Relaxed structures from a DFT study of the reaction Si-CH3 + H2 → Si-H + CH4 of one molecule with one Si-CH3 bond in organosilicate glass (SiCOH) with two methyl groups to three Si (modelled as Si27C18O45H54)

They can include metastable forms, forms that only their symmetry keeps from distorting, and reference structures, such as a clean host or a free molecule. Many lattices were held, and may come from another functional. Learned potentials proposed many of the starting structures, and made any amorphous part.

A cell of the film with the gas or its products, at a minimum along the reaction's path (18 C, 56 H, 45 O and 27 Si atoms), relaxed in r2SCAN+rVV10:
146
Lattice="12.1381 -0.1756 0.0355 -0.1779 12.2876 0.3125 0.0369 0.3095 12.2571" pbc="T T T"
O 12 0.793 0.076
O 1.065 7.379 0.261
H 10.752 5.254 0.377
H 3.947 9.719 0.52
C 4.421 10.708 0.489
O 1.918 11.965 0.595
H 9.21 3.208 0.745
C 9.775 2.291 0.927
H 5.411 10.628 0.946
O 4.119 1.147 1.041
H 9.063 1.483 1.122
O 7.104 4.646 1.131
Si 10.674 9.42 1.063
Si 5.519 1.891 1.29
C 11.268 5.287 1.341
O 4.607 6.887 1.263
O 11.762 10.617 1.301
H 11.909 4.405 1.403
H 8.28 9.08 1.395
H 8.68 10.804 1.406
Si 3.339 11.919 1.351
Si 0.102 7.001 1.523
C 9.018 9.816 1.735
O 6.626 0.811 1.799
H 10.361 2.441 1.84
O 11.224 8.075 1.775
H 10.507 5.218 2.126
O 5.427 3.078 2.4
Si 6.527 4.279 2.632
O 1.037 6.818 2.838
Si 4.927 6.878 2.839
H 9.002 9.811 2.828
O 3.112 11.531 2.912
Si 6.986 -0.002 3.149
O 5.825 8.178 3.204
O 6.427 10.729 3.204
O 5.751 5.559 3.252
O 8.573 0.138 3.414
H 8.428 2.915 3.402
O 2.147 9.135 3.382
H 11.427 12.133 3.583
O 3.549 6.902 3.678
C 7.878 3.788 3.765
Si 2.083 7.568 3.804
H 8.588 4.613 3.894
H 1.553 1.365 4.017
Si 2.917 10.401 4.037
Si 5.85 9.512 4.106
H 10.947 10.508 4.067
H 0.003 2.202 4.176
H 1.517 3.107 4.327
O 6.151 0.55 4.418
C 11.027 11.544 4.412
H 10.918 5.938 4.46
C 1.027 2.156 4.562
O 4.355 9.886 4.594
H 10.796 7.678 4.748
H 7.474 3.539 4.75
Si 9.399 12.149 4.992
C 10.916 6.707 5.239
H 11.763 11.551 5.223
O 1.597 7.433 5.333
O 2.105 10.989 5.291
O 6.781 9.312 5.408
O 9.668 1.27 5.492
H 10.043 6.543 5.88
O 8.732 11.009 5.945
Si 5.732 0.432 5.998
O 4.142 0.193 6.091
H 10.11 4.228 6.154
Si 0.337 6.844 6.184
Si 1.05 1.877 6.394
H 5.551 2.809 6.506
O 0.707 5.321 6.625
Si 7.422 10.283 6.566
H 7.223 2.232 6.702
Si 2.601 11.647 6.711
O 1.643 0.43 6.825
Si 10.108 1.918 6.922
C 6.174 1.984 6.87
H 3.856 5.473 6.923
C 9.668 3.701 7.004
H 8.592 3.896 7.01
O 6.324 11.426 6.957
O 11.71 1.773 7.1
O 1.974 3.037 7.077
O 0.189 7.79 7.491
Si 1.708 4.532 7.646
H 8.639 8.514 7.657
H 2.072 9.556 7.832
H 3.815 9.857 7.835
H 6.016 1.888 7.947
H 10.101 4.128 7.916
C 3.309 5.412 7.871
C 7.875 9.226 7.988
C 2.835 10.329 7.966
O 9.347 1.081 8.086
H 3.15 6.433 8.236
H 7.006 8.657 8.328
H 3.94 4.888 8.598
H 3.589 1.723 8.718
H 8.284 9.791 8.829
O 0.889 4.405 9.049
H 9.694 6.949 9.003
H 2.762 10.707 8.989
Si 12.003 7.803 9.098
H 4.555 0.301 9.189
O 11.717 9.393 9.312
C 3.866 1.07 9.548
Si 9.352 0.434 9.569
H 7.205 4.302 9.626
H 10.808 5.721 9.63
C 10.565 6.788 9.646
H 6.903 11.806 9.683
O 10.019 11.327 9.828
H 2.964 0.595 9.94
O 1.204 7.563 9.886
H 6.275 7.782 10.162
H 7.084 1.034 10.291
H 4.347 1.65 10.34
Si 11.182 10.399 10.445
C 7.452 12.387 10.431
H 8.107 5.575 10.459
O 10.077 1.467 10.587
Si 1.038 4.041 10.616
C 7.711 4.561 10.564
H 8.556 3.876 10.683
H 10.276 7.064 10.667
H 2.012 2.968 10.85
O 0.242 11.515 10.992
O 11.709 3.439 11.198
O 3.392 7.248 11.23
C 6.126 8.023 11.219
Si 1.806 6.965 11.255
H 5.867 9.082 11.294
O 1.525 5.377 11.396
H 7.445 11.826 11.373
O 5.2 5.371 11.656
H 7.082 7.87 11.733
O 10.598 9.524 11.694
H 4.576 11.298 11.694
Si 10.917 2.146 11.792
Si 4.82 6.938 11.926
Si 6.515 4.448 11.951
O 6.056 2.887 12.158
Si 0.408 12.117 12.499

A cell of the film after the reaction, with the volatile product taken out (17 C, 52 H, 45 O and 27 Si atoms), relaxed in r2SCAN+rVV10:
141
Lattice="12.1381 -0.1756 0.0355 -0.1779 12.2876 0.3125 0.0369 0.3095 12.2571" pbc="T T T"
H 10.761 5.271 0.35
O 1.095 7.373 0.261
H 3.988 9.701 0.545
C 4.449 10.696 0.511
O 1.948 11.942 0.554
H 9.248 3.208 0.713
C 9.809 2.288 0.894
H 5.439 10.633 0.971
O 4.131 1.127 1.063
H 9.091 1.481 1.077
O 7.107 4.635 1.134
Si 10.704 9.412 1.075
Si 5.527 1.883 1.3
C 11.277 5.289 1.314
O 4.58 6.85 1.278
O 11.786 10.621 1.294
H 11.911 4.401 1.365
H 8.321 9.041 1.418
H 8.69 10.772 1.398
Si 3.346 11.901 1.355
Si 0.127 6.989 1.518
C 9.044 9.796 1.745
O 6.647 0.817 1.813
H 10.387 2.429 1.813
O 11.268 8.075 1.79
H 10.515 5.215 2.098
O 5.426 3.074 2.405
Si 6.534 4.269 2.636
O 1.058 6.772 2.832
Si 4.928 6.862 2.849
H 9.029 9.812 2.837
O 3.078 11.512 2.91
Si 7.014 0 3.159
O 5.812 8.181 3.186
O 6.417 10.739 3.223
O 5.774 5.556 3.262
O 8.608 0.1 3.403
H 8.454 2.912 3.36
O 2.151 9.099 3.359
H 11.41 11.874 3.6
O 3.561 6.878 3.707
C 7.886 3.756 3.76
Si 2.088 7.538 3.803
H 8.579 4.587 3.932
H 0.327 1.628 3.993
Si 2.895 10.373 4.028
H 2.027 2.107 4.099
Si 5.836 9.506 4.102
H 10.865 10.33 4.241
H 0.757 3.313 4.346
O 6.225 0.588 4.442
C 1.031 2.267 4.529
H 10.892 5.946 4.459
C 10.994 11.39 4.487
O 4.34 9.878 4.586
H 7.481 3.451 4.73
H 10.789 7.689 4.732
Si 9.392 12.108 5.014
C 10.899 6.72 5.232
O 1.584 7.427 5.326
O 2.067 10.928 5.289
H 11.738 11.44 5.288
O 6.762 9.289 5.406
O 9.718 1.249 5.465
O 4.097 0.228 5.94
H 10.025 6.571 5.874
Si 5.696 0.427 5.983
O 8.65 11.044 5.996
H 10.021 4.246 6.141
Si 0.322 6.846 6.175
Si 1.057 1.947 6.344
H 5.688 2.821 6.49
O 0.681 5.317 6.604
Si 7.351 10.272 6.582
O 1.611 0.473 6.731
Si 2.576 11.687 6.651
H 3.815 5.575 6.823
Si 10.121 1.93 6.89
O 6.211 11.383 6.949
C 6.086 1.922 6.974
O 2.015 3.07 7.041
C 9.587 3.687 6.974
H 8.502 3.822 6.952
O 11.727 1.874 7.066
H 7.161 2.037 7.123
O 0.186 7.78 7.491
Si 1.726 4.562 7.609
H 8.608 8.549 7.707
H 3.61 9.746 7.71
C 3.305 5.492 7.789
H 9.972 4.126 7.902
H 5.617 1.842 7.96
C 7.797 9.221 8.01
C 2.87 10.495 8.011
O 9.404 1.059 8.06
H 3.123 6.504 8.165
H 6.941 8.608 8.305
H 1.944 9.977 8.272
H 3.979 4.987 8.491
H 8.143 9.792 8.875
H 3.236 11.001 8.911
O 0.939 4.429 9.029
H 9.704 6.925 9.014
Si 12.007 7.787 9.099
O 11.704 9.375 9.312
Si 9.377 0.433 9.551
H 7.209 4.296 9.628
H 10.824 5.695 9.626
C 10.579 6.762 9.651
H 6.896 11.88 9.652
O 9.997 11.298 9.844
O 1.217 7.567 9.885
C 7.639 0.159 10.089
H 6.332 7.793 10.225
H 7.125 1.112 10.254
Si 11.176 10.38 10.45
H 8.116 5.56 10.47
O 10.124 1.459 10.559
Si 1.084 4.045 10.591
C 7.714 4.547 10.569
H 8.555 3.857 10.687
H 10.295 7.031 10.675
H 2.064 2.972 10.809
O 0.237 11.504 10.976
O 11.757 3.431 11.169
Si 1.832 6.967 11.248
O 3.417 7.257 11.218
C 6.164 8.007 11.284
H 7.431 11.89 11.345
O 1.562 5.376 11.386
H 5.927 9.069 11.384
O 5.204 5.361 11.658
O 10.618 9.502 11.707
H 4.605 11.28 11.714
Si 10.96 2.143 11.766
H 7.106 7.819 11.814
Si 4.829 6.926 11.941
Si 6.517 4.435 11.955
O 6.056 2.875 12.164
O 12.077 1.101 12.315
Si 0.432 12.109 12.478

A cell of the film after the reaction, with the volatile product taken out (17 C, 52 H, 45 O and 27 Si atoms), relaxed in r2SCAN+rVV10:
141
Lattice="12.1381 -0.1756 0.0355 -0.1779 12.2876 0.3125 0.0369 0.3095 12.2571" pbc="T T T"
O 11.969 0.764 0.085
O 1.056 7.35 0.234
H 10.752 5.217 0.375
H 3.918 9.708 0.59
C 4.388 10.699 0.561
O 1.894 11.957 0.635
H 9.218 3.231 0.694
C 9.753 2.296 0.875
H 9.014 1.504 1.038
H 5.382 10.624 1.01
O 4.092 1.136 1.103
O 7.089 4.632 1.115
Si 10.66 9.386 1.067
O 4.601 6.883 1.25
Si 5.491 1.896 1.308
C 11.279 5.251 1.332
O 11.741 10.588 1.313
H 11.925 4.371 1.384
H 8.278 9.002 1.423
H 8.642 10.735 1.412
Si 3.302 11.913 1.417
Si 0.106 6.97 1.505
C 9.002 9.758 1.748
O 6.621 0.833 1.805
H 10.317 2.413 1.806
O 11.223 8.037 1.762
H 10.528 5.175 2.126
O 5.408 3.091 2.41
Si 6.523 4.283 2.624
O 1.051 6.795 2.813
Si 4.932 6.888 2.823
H 8.997 9.765 2.841
O 3.048 11.537 2.979
Si 7.013 0.023 3.147
O 5.771 5.579 3.241
O 5.818 8.201 3.171
O 6.406 10.762 3.23
H 8.458 2.945 3.346
O 8.612 0.122 3.355
O 2.129 9.119 3.397
H 11.472 12.115 3.598
C 7.877 3.779 3.75
O 3.558 6.901 3.669
Si 2.081 7.545 3.796
H 8.558 4.618 3.932
H 1.532 1.273 3.983
H 0.079 2.274 4.111
Si 5.842 9.517 4.1
Si 2.891 10.374 4.08
H 10.975 10.489 4.059
H 1.681 3.015 4.244
O 6.252 0.623 4.443
H 10.887 5.993 4.425
C 11.05 11.523 4.413
C 1.092 2.13 4.503
O 4.346 9.868 4.597
H 7.472 3.461 4.715
H 10.78 7.729 4.744
Si 9.413 12.139 4.955
C 10.889 6.748 5.218
H 11.763 11.522 5.244
O 1.588 7.389 5.319
O 9.675 1.265 5.444
O 6.78 9.293 5.394
O 2.091 10.901 5.373
H 10.013 6.58 5.852
O 8.72 11.012 5.903
O 4.155 0.187 5.964
Si 5.748 0.436 5.989
H 10.091 4.236 6.143
Si 0.306 6.85 6.167
Si 1.081 1.898 6.342
H 5.633 2.818 6.525
Si 7.423 10.276 6.541
O 0.629 5.32 6.619
Si 2.634 11.669 6.718
O 1.687 0.468 6.813
H 3.767 5.58 6.843
Si 10.125 1.912 6.871
O 6.316 11.411 6.934
O 11.73 1.789 7.023
C 6.096 1.938 6.984
O 1.981 3.076 7.021
C 9.646 3.683 6.974
H 8.565 3.846 6.957
H 7.168 2.111 7.098
O 0.179 7.803 7.472
Si 1.678 4.555 7.611
H 8.693 8.549 7.639
C 3.253 5.489 7.806
H 3.708 9.76 7.803
H 10.046 4.106 7.902
O 9.393 1.052 8.04
H 5.667 1.821 7.986
C 7.901 9.232 7.964
C 2.955 10.5 8.093
H 3.067 6.499 8.187
H 7.05 8.632 8.297
H 2.04 9.97 8.373
H 3.925 4.982 8.508
H 8.283 9.809 8.81
O 0.891 4.39 9.028
H 9.685 6.945 8.998
H 3.315 11.033 8.979
Si 12 7.79 9.083
O 11.722 9.378 9.322
Si 9.377 0.432 9.533
H 7.187 4.254 9.617
H 10.803 5.704 9.595
C 10.563 6.772 9.628
H 6.906 11.855 9.629
O 10.025 11.314 9.827
O 1.204 7.536 9.861
H 6.262 7.815 10.151
H 7.12 1.073 10.255
H 8.099 5.524 10.444
C 7.466 12.416 10.386
O 10.107 1.476 10.537
Si 11.18 10.381 10.454
Si 1.069 4.02 10.59
C 7.69 4.515 10.555
H 8.526 3.821 10.685
H 10.287 7.034 10.656
H 2.05 2.945 10.798
O 0.239 11.489 11.011
O 11.751 3.417 11.198
Si 1.814 6.948 11.23
O 3.394 7.263 11.213
C 6.127 8.033 11.215
H 5.875 9.092 11.315
H 7.445 11.843 11.321
O 1.568 5.354 11.368
O 5.194 5.378 11.634
H 7.088 7.863 11.714
O 10.581 9.505 11.695
Si 10.924 2.137 11.769
H 4.537 11.29 11.765
Si 6.489 4.432 11.941
Si 4.819 6.944 11.912
O 5.998 2.883 12.161
Si 0.391 12.094 12.518

A cell of the film after the gas was taken out (18 C, 54 H, 45 O and 27 Si atoms), relaxed in r2SCAN+rVV10:
144
Lattice="12.1381 -0.1756 0.0355 -0.1779 12.2876 0.3125 0.0369 0.3095 12.2571" pbc="T T T"
H 10.805 5.139 0.264
C 4.44 10.59 0.505
H 9.291 3.142 0.607
H 3.988 9.591 0.566
O 1.93 11.812 0.602
C 9.836 2.212 0.781
H 9.105 1.411 0.936
Si 10.654 9.321 0.948
H 5.443 10.54 0.935
O 4.13 1.037 1
O 7.112 4.545 1.068
Si 5.522 1.804 1.236
C 11.328 5.183 1.223
O 4.636 6.809 1.182
O 11.717 10.535 1.214
H 11.989 4.314 1.276
H 8.277 8.899 1.313
H 8.614 10.637 1.289
Si 0.133 6.916 1.393
Si 3.354 11.806 1.356
O 11.23 7.972 1.631
C 8.99 9.667 1.63
O 6.65 0.746 1.748
H 10.397 2.328 1.715
H 10.577 5.096 2.016
O 5.414 2.999 2.337
Si 6.525 4.192 2.569
O 1.062 6.766 2.716
H 8.99 9.682 2.723
Si 4.946 6.808 2.759
O 3.141 11.475 2.933
O 5.842 8.111 3.123
O 5.764 5.486 3.18
O 6.422 10.675 3.177
O 8.646 0.014 3.284
H 8.438 2.834 3.306
O 2.165 9.079 3.313
Si 6.866 12.22 3.401
H 11.476 11.887 3.478
O 3.562 6.84 3.588
C 7.868 3.68 3.702
Si 2.093 7.504 3.704
H 0.669 1.378 3.907
H 8.562 4.509 3.879
Si 2.937 10.313 4.026
H 10.941 10.305 4.021
H 2.268 2.092 4.146
Si 5.868 9.428 4.051
H 0.828 3.115 4.238
H 10.88 5.966 4.309
C 11.06 11.348 4.332
O 6.304 0.538 4.393
C 1.224 2.121 4.48
O 4.374 9.775 4.563
H 7.456 3.375 4.669
H 10.776 7.694 4.668
Si 9.451 12.03 4.881
C 10.889 6.702 5.119
H 11.794 11.355 5.144
O 1.585 7.362 5.223
O 9.757 1.166 5.345
O 6.818 9.207 5.337
O 2.126 10.853 5.307
H 10.016 6.52 5.756
O 4.198 0.123 5.908
Si 5.794 0.353 5.938
O 8.742 10.94 5.859
H 10.114 4.159 5.976
Si 0.311 6.784 6.057
Si 1.147 1.854 6.301
O 0.659 5.241 6.449
H 5.715 2.738 6.478
Si 7.452 10.189 6.49
H 3.788 5.524 6.722
Si 2.674 11.609 6.657
O 1.739 0.416 6.766
Si 10.179 1.85 6.763
C 9.688 3.62 6.826
H 8.605 3.772 6.825
O 11.781 1.738 6.943
C 6.155 1.848 6.94
O 6.338 11.316 6.885
O 2.024 3.032 7.013
H 7.227 2.002 7.076
O 0.187 7.691 7.393
Si 1.688 4.54 7.51
H 8.728 8.459 7.574
H 10.1 4.066 7.739
C 3.253 5.498 7.678
H 3.702 9.658 7.715
O 9.434 1.018 7.945
H 5.705 1.735 7.934
C 7.935 9.138 7.907
H 3.054 6.53 7.984
C 2.981 10.424 8.021
H 7.086 8.533 8.236
H 2.053 9.927 8.318
H 3.915 5.047 8.427
H 8.318 9.71 8.755
O 0.862 4.456 8.911
H 3.379 10.938 8.903
H 9.722 6.903 8.986
Si 12.045 7.712 9.006
O 11.774 9.306 9.222
Si 9.45 0.378 9.43
H 10.836 5.642 9.547
H 7.238 4.227 9.561
C 10.613 6.712 9.594
H 6.991 11.758 9.568
O 10.109 11.268 9.687
O 1.269 7.489 9.765
H 2.092 1.772 9.976
H 3.346 3.017 10.108
H 6.33 7.736 10.098
H 7.188 0.995 10.163
Si 11.232 10.319 10.344
C 7.549 12.343 10.307
O 10.191 1.405 10.44
Si 1.128 3.981 10.443
H 8.18 5.442 10.437
C 2.402 2.662 10.536
C 7.74 4.443 10.512
H 8.554 3.721 10.627
H 10.366 6.975 10.628
O 0.298 11.404 10.928
O 11.829 3.352 11.091
Si 1.866 6.89 11.137
O 3.449 7.202 11.136
C 6.194 7.94 11.164
O 1.617 5.299 11.269
H 5.964 9.003 11.281
H 7.548 11.789 11.253
H 2.6 2.369 11.57
O 5.23 5.296 11.572
O 10.587 9.459 11.575
Si 11.011 2.074 11.667
H 7.149 7.743 11.664
H 4.562 11.157 11.7
Si 4.864 6.867 11.845
Si 6.526 4.351 11.885
O 6.036 2.799 12.096
O 12.104 1.014 12.237
O 1.135 7.606 12.391
Si 0.432 12.008 12.438

A cell of the film with the gas or its products, at a minimum along the reaction's path (18 C, 56 H, 45 O and 27 Si atoms), relaxed in r2SCAN+rVV10:
146
Lattice="12.0142 -0.9735 0.2358 -0.9962 12.2226 0.3549 0.2379 0.334 12.0871" pbc="T T T"
H 6.082 2.854 0.315
O 0.513 6.107 0.321
H 1.124 8.8 0.408
H 3.583 1.622 0.493
Si 2.006 5.53 0.552
H 7.757 2.55 0.806
O 4.163 8.726 0.927
H 9.849 9.725 1.294
Si 11.189 5.443 1.427
H 9.268 11.357 1.655
O 7.949 6.014 1.801
H -0.496 8.747 1.984
O 2.292 5.421 2.134
C 9.743 10.474 2.086
O 10.731 4.086 2.201
H 11.383 1.017 2.412
C -0.579 7.753 2.435
Si 4.645 8.468 2.435
H 10.744 10.768 2.417
O 5.764 7.303 2.461
H 9.66 1.361 2.567
Si 7.281 6.984 2.894
H 0.316 7.573 3.041
O 8.116 8.352 3.036
H 1.534 9.792 2.959
O 5.245 9.85 3.023
C 10.622 1.422 3.086
H 3.306 2.752 3.315
H 10.584 6.792 3.361
O 3.414 8 3.37
Si 10.997 3.169 3.525
H 7.301 3.648 3.45
Si 8.755 9.78 3.475
H 0.679 11.254 3.483
Si 2.055 4.856 3.639
C 1.473 10.551 3.744
H 2.421 11.1 3.742
H 7.626 1.932 3.769
O 0.533 4.315 3.757
H 5.739 0.279 3.882
H 4.318 4.075 3.921
O 7.53 10.765 3.931
H 10.569 0.781 3.971
C 3.335 3.597 4.01
H 1.001 2.018 4.128
C 7.367 2.888 4.236
O 7.285 6.172 4.284
Si 6.001 10.397 4.36
H 0.52 0.366 4.54
H 6.376 2.779 4.689
O 2.224 6.095 4.69
H 2.191 0.889 4.806
C 1.149 1.211 4.844
O 10.057 3.666 4.752
O 9.699 9.535 4.775
Si 3.077 7.448 4.858
H 3.233 3.218 5.029
C 5.073 11.827 5.033
H 6.652 0.183 5.399
O -0.307 9.067 5.443
Si 1.162 9.762 5.382
Si 8.635 3.358 5.49
O 6.076 9.196 5.467
H 4.183 11.447 5.55
O 2.239 8.572 5.649
O 9.323 7.065 5.704
O 4.432 7.167 5.707
Si 7.943 6.233 5.763
Si 10.145 8.443 5.879
H 4.239 1.066 6.13
O 8.205 4.733 6.271
H 4.022 1.711 6.431
Si 5.625 7.991 6.443
Si 0.635 1.687 6.542
O 8.778 2.188 6.594
O 1.301 10.841 6.578
H 7.716 11.27 6.568
H 4.978 4.949 6.741
O 6.874 6.99 6.716
O 11.038 0.871 6.784
O 1.309 3.09 7.043
H 5.669 3.385 7.188
H 1.146 6.217 7.247
O 9.903 9.074 7.343
Si 9.545 1.005 7.407
H 3.95 3.708 7.465
C 4.949 4.152 7.489
O 1.072 0.518 7.592
C 7.658 11.632 7.599
H 2.798 5.811 7.715
O 5.166 8.535 7.894
H 6.604 11.701 7.89
C 1.754 5.759 8.034
Si 0.897 11.344 8.079
H 4.078 0.078 8.232
H 11.032 6.365 8.236
H 8.142 10.874 8.223
Si 1.175 4.045 8.364
Si 10.434 8.663 8.841
O -0.08 10.246 8.787
H 1.641 6.366 8.941
O 9.632 1.411 8.981
O 11.631 3.14 9.047
H 9.43 6.428 8.971
C 10.446 6.836 9.033
H 2.989 10.62 9.14
C 2.432 11.559 9.058
Si 5.404 4.731 9.182
O 5.326 6.345 9.348
Si 5.507 7.939 9.376
O 6.902 4.189 9.492
O 2.024 3.323 9.558
O 7.019 8.338 9.772
Si 10.411 2.505 9.905
O 9.434 9.401 9.889
H 10.874 6.516 9.989
H 2.194 11.911 10.063
O 9.39 3.714 10.251
O 4.429 4.105 10.325
O 4.474 8.628 10.412
H 7.072 11.321 10.588
Si 8.082 9.101 10.74
H 1.411 9.17 10.727
Si 3.033 3.452 10.82
Si 7.905 4.095 10.761
H 4.006 1.199 10.996
H 11.645 0.837 11.222
C 11.016 1.705 11.448
O 7.958 5.599 11.377
C 7.384 10.663 11.406
C 3.341 1.816 11.606
H 7.243 1.883 11.634
C 1.983 9.394 11.632
Si 3.562 8.467 11.744
H 2.165 10.471 11.669
H 2.408 1.265 11.768
O 2.363 4.419 11.947
H 11.601 2.414 12.045
C 7.311 2.9 12.036
O 3.311 6.877 11.978
O 8.491 8.101 11.963
H 6.515 10.467 12.043
H 8.131 11.204 11.994
H 10.172 1.367 12.059
O 10.317 6.205 12.409
Si 8.743 6.564 12.382

A cell of the film with the gas or its products, at a minimum along the reaction's path (18 C, 56 H, 45 O and 27 Si atoms), relaxed in r2SCAN+rVV10:
146
Lattice="12.0142 -0.9735 0.2358 -0.9962 12.2226 0.3549 0.2379 0.334 12.0871" pbc="T T T"
Si 8.568 6.17 0.402
H 5.985 2.929 0.499
O 10.103 5.669 0.453
O 0.56 5.937 0.482
Si 2.074 5.43 0.766
H 7.643 2.542 0.998
O 4.013 8.732 1.096
H 9.898 9.715 1.495
H 1.459 0.659 1.561
Si 11.221 5.282 1.567
H 9.068 11.268 1.669
H 1.864 2.362 1.862
O 7.982 6.047 1.908
H -0.46 8.607 2.037
C 1.969 1.345 2.239
C 9.639 10.508 2.205
H 3.026 1.076 2.275
O 10.792 3.937 2.374
O 2.333 5.365 2.356
O 5.748 7.311 2.483
H 11.337 0.978 2.561
Si 4.607 8.457 2.561
H 10.56 10.975 2.558
C 11.438 6.663 2.764
H 1.469 9.617 2.947
H 9.656 1.184 3.049
Si 7.25 6.992 2.979
O 5.218 9.842 3.13
H 1.542 1.268 3.24
H 0.291 7.472 3.178
O 8.052 8.373 3.168
C 10.692 1.318 3.375
H 10.56 6.718 3.418
H 0.493 11.034 3.371
H 7.358 3.512 3.626
O 3.448 7.959 3.563
Si 8.687 9.803 3.607
H 2.242 11.049 3.635
H 3.522 2.856 3.676
Si 11.059 3.08 3.739
C 1.345 10.422 3.675
Si 2.082 4.849 3.882
H 5.726 0.309 3.996
H 7.691 1.816 4.031
O 0.592 4.224 3.973
O 7.462 10.771 4.106
H 10.862 0.674 4.244
C 7.434 2.794 4.449
C 3.424 3.694 4.367
H 4.371 4.248 4.368
O 7.211 6.167 4.366
Si 5.923 10.392 4.494
H 6.446 2.709 4.913
O 10.114 3.663 4.927
O 2.134 6.15 4.876
O 9.672 9.552 4.874
Si 3.031 7.476 5.049
C 4.963 11.815 5.144
H 1.222 1.669 5.324
H 3.265 3.303 5.375
Si 1.074 9.769 5.369
O -0.359 9.012 5.508
H 6.49 0.121 5.584
O 5.974 9.184 5.593
H 4.015 11.449 5.557
Si 8.697 3.355 5.67
Si 7.891 6.237 5.838
O 9.258 7.081 5.763
O 2.208 8.666 5.767
O 4.335 7.169 5.965
Si 10.107 8.437 5.959
O 8.193 4.75 6.363
O 1.117 10.99 6.432
Si 5.58 7.992 6.608
H 7.736 11.386 6.649
Si 0.747 1.882 6.693
O 8.903 2.262 6.84
O 6.831 6.98 6.809
O 11.145 0.866 6.927
H 5.692 4.383 6.892
O 1.288 3.325 7.209
H 3.979 4.521 7.302
H 1.054 6.433 7.306
O 9.888 9.057 7.43
Si 9.656 1.022 7.576
H 4.852 3.021 7.647
C 4.936 4.114 7.635
O 1.343 0.716 7.66
C 7.718 11.687 7.702
H 4.292 -0.112 7.902
H 2.682 6.129 7.923
Si 0.97 11.434 7.998
H 6.676 11.791 8.021
O 5.221 8.567 8.077
C 1.617 6.03 8.153
H 8.176 10.875 8.274
H 11.134 6.438 8.406
Si 1.111 4.301 8.508
H 3.093 10.391 8.623
O -0.047 10.426 8.776
C 2.644 11.383 8.753
Si 10.497 8.753 8.92
H 1.404 6.65 9.032
O 9.785 1.357 9.163
O 11.568 3.305 9.193
H 9.572 6.51 9.218
C 10.583 6.94 9.208
Si 5.445 4.713 9.296
O 5.43 6.329 9.408
Si 5.604 7.916 9.527
O 6.922 4.123 9.617
O 1.984 3.655 9.712
H 2.633 11.61 9.82
O 7.124 8.304 9.902
O 9.497 9.481 9.977
Si 10.464 2.519 10.086
H 11.061 6.678 10.157
H 3.848 1.304 10.351
O 9.347 3.609 10.491
O 4.461 4.178 10.47
O 4.595 8.534 10.625
H 1.549 8.998 10.561
H 6.857 11.111 10.801
Si 3.061 3.501 10.902
Si 7.864 4.051 10.934
Si 8.19 9.078 10.858
C 3.344 1.716 11.232
H 11.824 0.899 11.349
H 2.415 1.159 11.379
O 7.947 5.575 11.507
C 1.981 9.263 11.531
C 11.187 1.754 11.599
H 2.127 10.347 11.551
C 7.44 10.596 11.572
H 7.078 1.898 11.841
Si 3.563 8.391 11.867
H 8.212 11.29 11.913
O 8.694 8.045 12.02
H 3.993 1.551 12.095
H 11.783 2.482 12.16
C 7.198 2.916 12.227
O 2.521 4.295 12.22
O 3.335 6.806 12.165
H 10.385 1.402 12.258
H 1.246 9.014 12.303
H 6.769 10.373 12.408
